Relaxed surfaces of TcTa3S6 (P6322)

Miller indices refer to the conventional cell with roughly a = 5.8 Å, c = 12.0 Å. A slab's termination, or an adsorbate's site, needn't be the most stable one. Unless it was free, the lattice is the bulk crystal's, which may come from another functional.

A (0001) slab (24 S, 12 Ta and 4 Tc atoms), relaxed in r2SCAN:
40
Lattice="5.7665 0 0 0 9.9879 0 0 0 26.9197" pbc="T T F"
Tc 0.022 6.664 7.676
S 3.843 0.012 8.867
S 0.959 1.656 8.879
S 3.829 3.32 8.865
S 0.964 5.008 8.918
S 3.872 6.647 8.896
S 0.938 8.336 8.914
Ta 2.883 1.66 10.449
Ta 5.732 3.301 10.413
Ta 2.911 8.335 10.418
Ta 5.737 0.024 10.454
Ta 2.917 4.983 10.456
Ta 0.012 6.661 10.535
S 0.962 1.674 12.003
S 3.852 3.321 12.013
S 0.966 4.949 12
S 3.824 6.667 12.027
S 0.984 8.35 12.014
S 3.834 9.985 12.017
Tc 0.003 3.331 13.45
Tc 2.88 8.325 13.469
S 4.825 1.673 14.893
S 1.9 3.356 14.906
S 4.816 4.991 14.902
S 1.922 6.668 14.917
S 4.798 8.314 14.906
S 1.917 9.943 14.919
Ta 2.871 1.667 16.385
Ta 5.739 3.341 16.501
Ta 2.913 5.018 16.466
Ta 0 6.654 16.471
Ta 2.917 8.295 16.507
Ta 5.733 9.977 16.463
S 1.92 0.014 18.001
S 4.778 1.653 18.023
S 1.946 3.342 18.006
S 1.924 6.65 18.041
S 4.807 5.006 18.053
S 4.821 8.314 18.054
Tc 2.861 1.67 19.244

A (0001) slab (12 S, 6 Ta and 2 Tc atoms), relaxed in r2SCAN with the first 10 atoms held:
20
Lattice="5.7665 0 0 -2.8833 4.9939 0 0 0 25.4718" pbc="T T F"
Ta 0 3.329 10.416
Ta 0 0 10.455
Ta 2.883 1.665 10.494
S 0.945 1.672 12.012
S -1.907 3.34 12.012
S 0.963 4.976 12.012
Tc 0 3.329 13.46
S -0.945 1.672 14.908
S 1.907 3.34 14.908
S -0.963 4.976 14.908
Tc 2.883 1.665 7.676
S 0.934 1.655 8.853
S -1.917 3.358 8.853
S 0.983 4.975 8.853
Ta 2.883 1.665 16.447
Ta 0 0 16.456
Ta 0 3.329 16.492
S 1.916 0.014 18.022
S 4.796 1.652 18.022
S 1.938 3.327 18.022
